Relaxed structures: bilayer HgCdAsBr

The layers stand free in vacuum.

One layer alone (4 As, 4 Br, 4 Cd and 4 Hg atoms), relaxed in r2SCAN+rVV10:
16
Lattice="4.689 0 0 0 10.9138 0 0 0 34.56" pbc="T T F"
Br 0 8.185 17.372
Cd 0 6.326 19.264
Cd 0 10.045 19.264
As 2.344 0.239 19.53
As 2.344 5.218 19.53
Hg 2.344 2.728 19.586
Br 0 8.185 21.401
Hg 2.344 0.005 22.03
Hg 2.344 5.452 22.03
Br 0 2.728 22.664
As 2.344 5.696 24.53
Hg 2.344 8.185 24.47
As 2.344 10.675 24.53
Cd 0 0.867 24.804
Cd 0 4.589 24.804
Br 0 2.728 26.694
